Relaxed crystal structures

Li3Nb2VO6 (Cmcm), relaxed in r2SCAN:
{"group": "Cmcm", "cell": {"a": 8.545, "b": 4.933, "c": 10.323}, "sites": [["Li", "4a", 0, 0, 0], ["Li", "8e", 0.3381, 0, 0], ["V", "4c", 0, 0.3339, 0.25], ["Nb", "8g", 0.3332, 0.3342, 0.25], ["O", "8f", 0, 0.6615, 0.1252], ["O", "16h", 0.3363, 0.6703, 0.125]]}

Li3Nb2VO6 (Cmcm), relaxed in r2SCANh:
{"group": "Cmcm", "cell": {"a": 8.52, "b": 4.918, "c": 10.294}, "sites": [["Li", "4a", 0, 0, 0], ["Li", "8e", 0.338, 0, 0], ["V", "4c", 0, 0.3335, 0.25], ["Nb", "8g", 0.3332, 0.3339, 0.25], ["O", "8f", 0, 0.6621, 0.1254], ["O", "16h", 0.3359, 0.6697, 0.1252]]}

Li7GaNb8O16 (P-3m1), relaxed in r2SCAN:
{"group": "P-3m1", "cell": {"a": 5.843, "c": 10.833}, "sites": [["Ga", "1a", 0, 0, 0], ["Li", "3e", 0.5, 0, 0], ["Li", "1b", 0, 0, 0.5], ["Li", "3f", 0.5, 0, 0.5], ["Nb", "2d", "1/3", "2/3", 0.2633], ["Nb", "6i", 0.8326, 0.1674, 0.2584], ["O", "2d", "2/3", "1/3", 0.1326], ["O", "6i", 0.1738, 0.8262, 0.1392], ["O", "2d", "2/3", "1/3", 0.3801], ["O", "6i", 0.1656, 0.8344, 0.3817]]}

Li13GaNb14O28 (P-3), relaxed in r2SCAN:
{"group": "P-3", "cell": {"a": 7.714, "c": 10.654}, "sites": [["Ga", "1a", 0, 0, 0], ["Li", "6g", 0.2925, 0.8564, 0.0008], ["Li", "1b", 0, 0, 0.5], ["Li", "6g", 0.2842, 0.8561, 0.5005], ["Nb", "6g", 0.239, 0.048, 0.2553], ["Nb", "6g", 0.3834, 0.4787, 0.2564], ["Nb", "2d", "2/3", "1/3", 0.2533], ["O", "6g", 0.1997, 0.2497, 0.1343], ["O", "6g", 0.4745, 0.0949, 0.1284], ["O", "2d", "1/3", "2/3", 0.1299], ["O", "6g", 0.1911, 0.2386, 0.3794], ["O", "6g", 0.4759, 0.0967, 0.3789], ["O", "2d", "1/3", "2/3", 0.3805]]}

Li13InNb14O28 (P-3), relaxed in r2SCAN:
{"group": "P-3", "cell": {"a": 7.732, "c": 10.761}, "sites": [["In", "1a", 0, 0, 0], ["Li", "6g", 0.298, 0.8564, 0.0013], ["Li", "1b", 0, 0, 0.5], ["Li", "6g", 0.2834, 0.8555, 0.5007], ["Nb", "6g", 0.2395, 0.0482, 0.2579], ["Nb", "6g", 0.3844, 0.4795, 0.2592], ["Nb", "2d", "2/3", "1/3", 0.255], ["O", "6g", 0.2031, 0.254, 0.1397], ["O", "6g", 0.4741, 0.0947, 0.131], ["O", "2d", "1/3", "2/3", 0.1329], ["O", "6g", 0.1915, 0.2389, 0.3807], ["O", "6g", 0.476, 0.0972, 0.3799], ["O", "2d", "1/3", "2/3", 0.3819]]}

LiMoO2 (P-1), relaxed in r2SCAN:
{"group": "P-1", "cell": {"a": 5.651, "b": 5.75, "c": 5.481, "alpha": 105.61, "beta": 74.71, "gamma": 119.93}, "sites": [["Li", "1a", 0, 0, 0], ["Li", "1c", 0, 0.5, 0], ["Li", "1d", 0.5, 0, 0], ["Li", "1e", 0.5, 0.5, 0], ["Mo", "2i", 0.2834, 0.2765, 0.4989], ["Mo", "2i", 0.7537, 0.2898, 0.4938], ["O", "2i", 0.3677, 0.6204, 0.7841], ["O", "2i", 0.8738, 0.6433, 0.7648], ["O", "2i", 0.3756, 0.1122, 0.7381], ["O", "2i", 0.8786, 0.1252, 0.7127]]}

LiTaO2 (Cm), relaxed in r2SCANh:
{"group": "Cm", "cell": {"a": 5.12, "b": 8.834, "c": 5.46, "beta": 108.22}, "sites": [["Ta", "2a", 0.967, 0, 0], ["Ta", "4b", 0.5271, 0.1476, 0.0017], ["O", "2a", 0.7724, 0, 0.2954], ["O", "4b", 0.7509, 0.3346, 0.2298], ["O", "2a", 0.2503, 0, 0.7522], ["O", "4b", 0.2598, 0.3276, 0.7514], ["Li", "2a", 0.4957, 0, 0.4805], ["Li", "4b", 0.5041, 0.3359, 0.5084]]}

Li3Nb2WO6 (P-1), relaxed in r2SCAN:
{"group": "P-1", "cell": {"a": 5.757, "b": 5.793, "c": 15.785, "alpha": 95.3, "beta": 84.67, "gamma": 119.94}, "sites": [["Li", "1a", 0, 0, 0], ["Li", "1c", 0, 0.5, 0], ["Li", "1d", 0.5, 0, 0], ["Li", "1e", 0.5, 0.5, 0], ["W", "2i", 0.285, 0.2772, 0.4994], ["W", "2i", 0.7532, 0.2907, 0.4973], ["O", "2i", 0.3996, 0.5848, 0.5959], ["O", "2i", 0.9026, 0.6135, 0.5889], ["O", "2i", 0.4026, 0.0839, 0.5801], ["O", "2i", 0.9034, 0.1005, 0.5701], ["Li", "2i", 0.0542, 0.4434, 0.6678], ["Li", "2i", 0.5605, 0.448, 0.67], ["Li", "2i", 0.0616, 0.9457, 0.6644], ["Li", "2i", 0.5553, 0.9457, 0.6652], ["O", "2i", 0.2089, 0.2902, 0.7489], ["O", "2i", 0.7105, 0.2916, 0.7483], ["O", "2i", 0.2103, 0.793, 0.7491], ["O", "2i", 0.7113, 0.7942, 0.7492], ["Nb", "2i", 0.3622, 0.1393, 0.8335], ["Nb", "2i", 0.8623, 0.1395, 0.8336], ["Nb", "2i", 0.3624, 0.6397, 0.8334], ["Nb", "2i", 0.8627, 0.6401, 0.8335], ["O", "2i", 0.1815, 0.3206, 0.9181], ["O", "2i", 0.6814, 0.3206, 0.918], ["O", "2i", 0.1814, 0.8205, 0.9181], ["O", "2i", 0.6812, 0.8205, 0.9181]]}

Li13InNb14O28 (P3), relaxed in r2SCAN:
{"group": "P3", "cell": {"a": 7.737, "c": 10.564}, "sites": [["Nb", "1a", 0, 0, 0], ["Li", "3d", 0.2983, 0.85, -0.001], ["Li", "3d", 0.6994, 0.1492, 0.0057], ["Li", "1a", 0, 0, 0.491], ["Li", "3d", 0.2816, 0.8527, 0.4925], ["Li", "3d", 0.715, 0.1445, 0.4895], ["Nb", "3d", 0.2406, 0.0479, 0.2478], ["Nb", "3d", 0.7606, 0.9519, 0.7439], ["Nb", "3d", 0.3844, 0.4786, 0.2473], ["Nb", "3d", 0.618, 0.5227, 0.7453], ["In", "1c", "2/3", "1/3", 0.2518], ["Nb", "1b", "1/3", "2/3", 0.7447], ["O", "3d", 0.197, 0.2428, 0.1182], ["O", "3d", 0.8079, 0.76, 0.8711], ["O", "3d", 0.4549, 0.0716, 0.1091], ["O", "3d", 0.5245, 0.9038, 0.8693], ["O", "1b", "1/3", "2/3", 0.121], ["O", "1c", "2/3", "1/3", 0.8707], ["O", "3d", 0.1915, 0.2372, 0.3723], ["O", "3d", 0.81, 0.7622, 0.6217], ["O", "3d", 0.4568, 0.0714, 0.3844], ["O", "3d", 0.5241, 0.9045, 0.6214], ["O", "1b", "1/3", "2/3", 0.3723], ["O", "1c", "2/3", "1/3", 0.6216]]}

Li13InNb14O28 (R3), relaxed in r2SCAN:
{"group": "R3", "cell": {"a": 7.717, "c": 32.761}, "sites": [["In", "3a", 0, 0, 0.0005], ["Li", "9b", 0.2856, 0.8489, 0.0026], ["Li", "9b", 0.6926, 0.136, 0.0027], ["O", "9b", 0.7964, 0.7459, 0.0479], ["O", "9b", 0.525, 0.9048, 0.0454], ["O", "3a", 0, 0, 0.7127], ["Nb", "9b", 0.761, 0.9519, 0.0869], ["Nb", "9b", 0.6159, 0.5207, 0.0875], ["Nb", "3a", 0, 0, 0.4197], ["O", "9b", 0.8091, 0.7617, 0.1272], ["O", "9b", 0.5245, 0.9029, 0.1271], ["O", "3a", 0, 0, 0.7944], ["Li", "3a", 0, 0, 0.167], ["Li", "9b", 0.2859, 0.8575, 0.167], ["Li", "9b", 0.716, 0.1426, 0.167], ["O", "9b", 0.19, 0.2374, 0.2061], ["O", "9b", 0.4745, 0.0928, 0.2053], ["O", "3a", 0, 0, 0.5394], ["Nb", "9b", 0.2367, 0.0465, 0.2464], ["Nb", "9b", 0.3802, 0.4765, 0.2464], ["Nb", "3a", 0, 0, 0.9112], ["O", "9b", 0.1907, 0.2381, 0.2878], ["O", "9b", 0.4698, 0.0875, 0.2849], ["O", "3a", 0, 0, 0.6211]]}
